Relaxed crystal structures

Cu2ZnSnS4 (I-42m), relaxed in r2SCANh:
{"group": "I-42m", "cell": {"a": 5.402, "c": 10.859}, "sites": [["Cu", "4d", 0, 0.5, 0.25], ["Zn", "2a", 0, 0, 0], ["Sn", "2b", 0, 0, 0.5], ["S", "8i", 0.2438, 0.2438, 0.1315]]}

KCu15Zn8Sn8S32 (P-4), relaxed in r2SCANh:
{"group": "P-4", "cell": {"a": 10.851, "c": 11.029}, "sites": [["K", "1a", 0, 0, 0], ["Cu", "1c", 0.5, 0.5, 0], ["Cu", "2g", 0, 0.5, -0.0005], ["Cu", "4h", 0.2552, 0.257, -0.0068], ["Cu", "1b", 0, 0, 0.5], ["Cu", "1d", 0.5, 0.5, 0.5], ["Cu", "2g", 0, 0.5, 0.502], ["Cu", "4h", 0.2513, 0.2523, 0.5007], ["Zn", "4h", 0.2551, -0.0009, 0.2594], ["Zn", "4h", 0.251, 0.5004, 0.25], ["Sn", "4h", 0.0021, 0.2569, 0.2582], ["Sn", "4h", 0.4983, 0.2508, 0.2504], ["S", "4h", 0.1542, 0.1474, 0.1441], ["S", "4h", 0.6274, 0.121, 0.1218], ["S", "4h", 0.1266, 0.6221, 0.1204], ["S", "4h", 0.6256, 0.6186, 0.1187], ["S", "4h", 0.1305, 0.3838, 0.3866], ["S", "4h", 0.6268, 0.3785, 0.3802], ["S", "4h", 0.1273, 0.8763, 0.383], ["S", "4h", 0.625, 0.8758, 0.3861]]}

TlCu15Zn8Sn8S32 (P-4), relaxed in r2SCANh:
{"group": "P-4", "cell": {"a": 10.858, "c": 11.023}, "sites": [["Tl", "1a", 0, 0, 0], ["Cu", "1c", 0.5, 0.5, 0], ["Cu", "2g", 0, 0.5, -0.0005], ["Cu", "4h", 0.2566, 0.2582, -0.0084], ["Cu", "1b", 0, 0, 0.5], ["Cu", "1d", 0.5, 0.5, 0.5], ["Cu", "2g", 0, 0.5, 0.5019], ["Cu", "4h", 0.251, 0.2521, 0.5009], ["Zn", "4h", 0.2554, -0.0012, 0.2593], ["Zn", "4h", 0.2507, 0.5001, 0.2504], ["Sn", "4h", 0.0023, 0.2567, 0.258], ["Sn", "4h", 0.4977, 0.2509, 0.2506], ["S", "4h", 0.1585, 0.1512, 0.1461], ["S", "4h", 0.6269, 0.1212, 0.1221], ["S", "4h", 0.1264, 0.6219, 0.1206], ["S", "4h", 0.6253, 0.618, 0.1187], ["S", "4h", 0.1301, 0.3836, 0.3869], ["S", "4h", 0.6268, 0.3783, 0.3802], ["S", "4h", 0.1272, 0.8766, 0.3826], ["S", "4h", 0.6249, 0.8759, 0.3867]]}

NaCu15Zn8Sn8S32 (P-4), relaxed in r2SCANh:
{"group": "P-4", "cell": {"a": 10.829, "c": 10.957}, "sites": [["Na", "1a", 0, 0, 0], ["Cu", "1c", 0.5, 0.5, 0], ["Cu", "2g", 0, 0.5, -0.0004], ["Cu", "4h", 0.2532, 0.2541, -0.0037], ["Cu", "1b", 0, 0, 0.5], ["Cu", "1d", 0.5, 0.5, 0.5], ["Cu", "2g", 0, 0.5, 0.5007], ["Cu", "4h", 0.2507, 0.2513, 0.5004], ["Zn", "4h", 0.253, -0.0002, 0.2556], ["Zn", "4h", 0.2505, 0.5002, 0.2499], ["Sn", "4h", 0.0009, 0.2539, 0.2548], ["Sn", "4h", 0.4992, 0.2505, 0.2502], ["S", "4h", 0.1417, 0.1354, 0.1325], ["S", "4h", 0.6278, 0.1213, 0.1204], ["S", "4h", 0.1274, 0.6218, 0.1195], ["S", "4h", 0.6268, 0.6201, 0.1187], ["S", "4h", 0.1295, 0.3811, 0.3842], ["S", "4h", 0.6275, 0.3784, 0.3809], ["S", "4h", 0.1278, 0.877, 0.3827], ["S", "4h", 0.6262, 0.8767, 0.3843]]}

PbCu15Zn8GaSn7S32 (P1), relaxed in r2SCANh:
{"group": "P1", "cell": {"a": 10.829, "b": 10.825, "c": 10.978, "alpha": 89.95, "beta": 90.06, "gamma": 90.12}, "sites": [["Pb", "1a", 0.0025, 0.0031, 0], ["Cu", "1a", 0.5007, 0.4996, 0.0014], ["Cu", "1a", -0.001, 0.4967, 0.0032], ["Cu", "1a", 0.4997, 0.0005, 0.0004], ["Cu", "1a", 0.2506, 0.2527, 0.9982], ["Cu", "1a", 0.7459, 0.7438, 0.9944], ["Cu", "1a", 0.2579, 0.7445, 0.0075], ["Cu", "1a", 0.7462, 0.2578, 0.0116], ["Cu", "1a", -0.001, 0.0037, 0.4954], ["Cu", "1a", 0.4993, 0.5, 0.4997], ["Cu", "1a", 0.001, 0.4977, 0.4979], ["Cu", "1a", 0.5012, 0.0009, 0.4966], ["Cu", "1a", 0.2474, 0.2534, 0.497], ["Cu", "1a", 0.7495, 0.7494, 0.5011], ["Cu", "1a", 0.2523, 0.7481, 0.4984], ["Cu", "1a", 0.7513, 0.2504, 0.4949], ["Zn", "1a", 0.2526, 0.0019, 0.2571], ["Zn", "1a", 0.7477, 0.0084, 0.2617], ["Zn", "1a", -0.0024, 0.7424, 0.74], ["Zn", "1a", 0.0028, 0.2577, 0.7401], ["Zn", "1a", 0.2464, 0.4949, 0.2516], ["Zn", "1a", 0.7535, 0.4948, 0.2482], ["Zn", "1a", 0.5005, 0.7482, 0.7502], ["Zn", "1a", 0.5, 0.2522, 0.7502], ["Ga", "1a", -0.001, 0.2589, 0.2594], ["Sn", "1a", 1.0013, 0.7414, 0.2592], ["Sn", "1a", 0.2591, 1.001, 0.7396], ["Sn", "1a", 0.7421, 0.0004, 0.7405], ["Sn", "1a", 0.4986, 0.2515, 0.2503], ["Sn", "1a", 0.5016, 0.7486, 0.2506], ["Sn", "1a", 0.2509, 0.5004, 0.7494], ["Sn", "1a", 0.7495, 0.4983, 0.75], ["S", "1a", 0.1413, 0.1482, 0.1471], ["S", "1a", 0.8504, 0.8575, 0.1417], ["S", "1a", 0.1477, 0.8472, 0.8568], ["S", "1a", 0.8534, 0.1538, 0.8591], ["S", "1a", 0.627, 0.1214, 0.1212], ["S", "1a", 0.3724, 0.8799, 0.1221], ["S", "1a", 0.121, 0.3723, 0.8798], ["S", "1a", 0.8799, 0.6267, 0.8798], ["S", "1a", 0.1273, 0.6217, 0.1194], ["S", "1a", 0.8797, 0.3727, 0.1271], ["S", "1a", 0.6219, 0.8732, 0.8805], ["S", "1a", 0.3775, 0.1278, 0.8808], ["S", "1a", 0.6277, 0.6189, 0.1196], ["S", "1a", 0.3728, 0.3799, 0.1182], ["S", "1a", 0.62, 0.3737, 0.8827], ["S", "1a", 0.3814, 0.6253, 0.8817], ["S", "1a", 0.1234, 0.3769, 0.3794], ["S", "1a", 0.869, 0.6179, 0.3862], ["S", "1a", 0.3842, 0.8695, 0.613], ["S", "1a", 0.618, 0.132, 0.6132], ["S", "1a", 0.6269, 0.3791, 0.3807], ["S", "1a", 0.3719, 0.6203, 0.3793], ["S", "1a", 0.3775, 0.372, 0.6186], ["S", "1a", 0.6218, 0.6273, 0.6194], ["S", "1a", 0.1279, 0.8772, 0.3835], ["S", "1a", 0.8788, 0.1301, 0.3764], ["S", "1a", 0.8784, 0.8743, 0.6166], ["S", "1a", 0.1227, 0.1276, 0.6164], ["S", "1a", 0.627, 0.8772, 0.3841], ["S", "1a", 0.3738, 0.1245, 0.3851], ["S", "1a", 0.8758, 0.375, 0.6139], ["S", "1a", 0.1237, 0.6242, 0.6135]]}

AgPbCu15Zn7Sn8S32 (P1), relaxed in r2SCANh:
{"group": "P1", "cell": {"a": 10.87, "b": 10.923, "c": 10.979, "alpha": 89.68, "beta": 90.62, "gamma": 89.76}, "sites": [["Pb", "1a", 0.0244, -0.0189, 0.0211], ["Cu", "1a", 0.5035, 0.4972, -0.0011], ["Cu", "1a", -0.0013, 0.5026, 0.0008], ["Cu", "1a", 0.5019, 0.0014, 0.0002], ["Cu", "1a", 0.2611, 0.2643, 0.9892], ["Cu", "1a", 0.7441, 0.7423, 0.9942], ["Cu", "1a", 0.2554, 0.7402, 0.0016], ["Cu", "1a", 0.7492, 0.25, 0.0063], ["Cu", "1a", -0.0032, 0.0017, 0.5012], ["Cu", "1a", 0.4994, 0.5004, 0.4996], ["Cu", "1a", -0.0036, 0.4963, 0.5063], ["Cu", "1a", 0.504, 0.0039, 0.4998], ["Cu", "1a", 0.2495, 0.2549, 0.5008], ["Cu", "1a", 0.7456, 0.748, 0.502], ["Cu", "1a", 0.2527, 0.7483, 0.4984], ["Cu", "1a", 0.7492, 0.2504, 0.5009], ["Ag", "1a", 0.2512, -0.0058, 0.255], ["Zn", "1a", 0.7401, 0.0045, 0.2608], ["Zn", "1a", -0.0031, 0.742, 0.7357], ["Zn", "1a", 0.004, 0.2519, 0.7493], ["Zn", "1a", 0.2502, 0.5019, 0.2496], ["Zn", "1a", 0.7443, 0.4996, 0.2512], ["Zn", "1a", 0.4996, 0.749, 0.7499], ["Zn", "1a", 0.501, 0.2514, 0.7505], ["Sn", "1a", -0.0043, 0.2645, 0.2571], ["Sn", "1a", 0.9942, 0.7385, 0.2657], ["Sn", "1a", 0.2608, 1.002, 0.7363], ["Sn", "1a", 0.7474, -0.0022, 0.7488], ["Sn", "1a", 0.4977, 0.2518, 0.2548], ["Sn", "1a", 0.4997, 0.7503, 0.2462], ["Sn", "1a", 0.2515, 0.5008, 0.748], ["Sn", "1a", 0.7492, 0.4983, 0.7511], ["S", "1a", 0.1442, 0.1653, 0.1338], ["S", "1a", 0.8427, 0.8549, 0.1451], ["S", "1a", 0.1496, 0.8463, 0.8468], ["S", "1a", 0.8727, 0.1335, 0.8773], ["S", "1a", 0.6252, 0.1241, 0.1221], ["S", "1a", 0.3776, 0.872, 0.1084], ["S", "1a", 0.1209, 0.3778, 0.8789], ["S", "1a", 0.8785, 0.6298, 0.8775], ["S", "1a", 0.1233, 0.6256, 0.121], ["S", "1a", 0.8678, 0.3846, 0.1189], ["S", "1a", 0.6211, 0.873, 0.8808], ["S", "1a", 0.3781, 0.1284, 0.8795], ["S", "1a", 0.626, 0.6188, 0.1184], ["S", "1a", 0.3758, 0.3839, 0.12], ["S", "1a", 0.6236, 0.3706, 0.8823], ["S", "1a", 0.3822, 0.6232, 0.8796], ["S", "1a", 0.1279, 0.3863, 0.3863], ["S", "1a", 0.8633, 0.613, 0.39], ["S", "1a", 0.3848, 0.871, 0.6107], ["S", "1a", 0.6229, 0.1301, 0.6203], ["S", "1a", 0.6279, 0.3796, 0.383], ["S", "1a", 0.3733, 0.6235, 0.379], ["S", "1a", 0.3789, 0.3736, 0.6197], ["S", "1a", 0.6203, 0.6267, 0.6205], ["S", "1a", 0.116, 0.8699, 0.3908], ["S", "1a", 0.8719, 0.1263, 0.3816], ["S", "1a", 0.8742, 0.8736, 0.6166], ["S", "1a", 0.1215, 0.1298, 0.616], ["S", "1a", 0.623, 0.8765, 0.3848], ["S", "1a", 0.3783, 0.132, 0.3918], ["S", "1a", 0.8761, 0.3701, 0.6216], ["S", "1a", 0.1239, 0.6241, 0.6125]]}

LiPbCu15Zn7Sn8S32 (P1), relaxed in r2SCANh:
{"group": "P1", "cell": {"a": 10.877, "b": 10.863, "c": 10.993, "alpha": 89.95, "beta": 90.1, "gamma": 90.05}, "sites": [["Pb", "1a", 0.0019, -0.0042, -0.0006], ["Cu", "1a", 0.5012, 0.4992, 0.0015], ["Cu", "1a", 0.9992, 0.5005, 0.0004], ["Cu", "1a", 0.5004, -0.0003, 0.0012], ["Cu", "1a", 0.2555, 0.2552, 0.9943], ["Cu", "1a", 0.745, 0.7441, 0.9947], ["Cu", "1a", 0.258, 0.7451, 0.0084], ["Cu", "1a", 0.744, 0.2553, 0.0077], ["Cu", "1a", 0.0001, -0.0003, 0.4998], ["Cu", "1a", 0.5, 0.5004, 0.4989], ["Cu", "1a", 0.9992, 0.499, 0.5019], ["Cu", "1a", 0.5006, 0.0011, 0.4973], ["Cu", "1a", 0.2506, 0.2519, 0.5002], ["Cu", "1a", 0.7494, 0.7483, 0.5012], ["Cu", "1a", 0.2529, 0.7486, 0.4978], ["Cu", "1a", 0.7477, 0.2511, 0.4988], ["Zn", "1a", 0.2572, -0.0026, 0.2598], ["Zn", "1a", 0.7421, 0.0038, 0.2603], ["Zn", "1a", -0.0018, 0.7418, 0.7404], ["Zn", "1a", 0.0033, 0.2576, 0.741], ["Li", "1a", 0.2506, 0.5005, 0.2478], ["Zn", "1a", 0.7479, 0.5001, 0.2502], ["Zn", "1a", 0.4998, 0.7475, 0.7497], ["Zn", "1a", 0.4995, 0.2526, 0.7514], ["Sn", "1a", -0.0003, 0.2603, 0.2631], ["Sn", "1a", 0.0019, 0.74, 0.2568], ["Sn", "1a", 0.2601, 0.0007, 0.7394], ["Sn", "1a", 0.7413, -0.0007, 0.7413], ["Sn", "1a", 0.4973, 0.253, 0.2469], ["Sn", "1a", 0.4999, 0.7472, 0.2547], ["Sn", "1a", 0.2515, 0.5012, 0.7498], ["Sn", "1a", 0.7486, 0.4991, 0.7498], ["S", "1a", 0.1477, 0.1439, 0.1418], ["S", "1a", 0.8479, 0.8569, 0.1432], ["S", "1a", 0.149, 0.847, 0.8555], ["S", "1a", 0.856, 0.1501, 0.8601], ["S", "1a", 0.628, 0.1207, 0.1214], ["S", "1a", 0.3742, 0.8791, 0.1226], ["S", "1a", 0.1211, 0.3729, 0.8796], ["S", "1a", 0.8782, 0.6278, 0.8788], ["S", "1a", 0.1233, 0.6259, 0.1155], ["S", "1a", 0.873, 0.3783, 0.1209], ["S", "1a", 0.6212, 0.8727, 0.8804], ["S", "1a", 0.3785, 0.1264, 0.8803], ["S", "1a", 0.6259, 0.6208, 0.1197], ["S", "1a", 0.3758, 0.3778, 0.1149], ["S", "1a", 0.6205, 0.3741, 0.8819], ["S", "1a", 0.3815, 0.6255, 0.8822], ["S", "1a", 0.1283, 0.3813, 0.3891], ["S", "1a", 0.8697, 0.6179, 0.386], ["S", "1a", 0.3839, 0.8698, 0.6131], ["S", "1a", 0.617, 0.1312, 0.615], ["S", "1a", 0.6268, 0.3778, 0.38], ["S", "1a", 0.3744, 0.6227, 0.3828], ["S", "1a", 0.3786, 0.3728, 0.6196], ["S", "1a", 0.6219, 0.627, 0.6195], ["S", "1a", 0.1267, 0.877, 0.3829], ["S", "1a", 0.8716, 0.1224, 0.3838], ["S", "1a", 0.8773, 0.8728, 0.618], ["S", "1a", 0.123, 0.1272, 0.6176], ["S", "1a", 0.6266, 0.8769, 0.386], ["S", "1a", 0.3751, 0.1251, 0.3845], ["S", "1a", 0.8749, 0.3744, 0.6158], ["S", "1a", 0.1244, 0.6251, 0.6141]]}
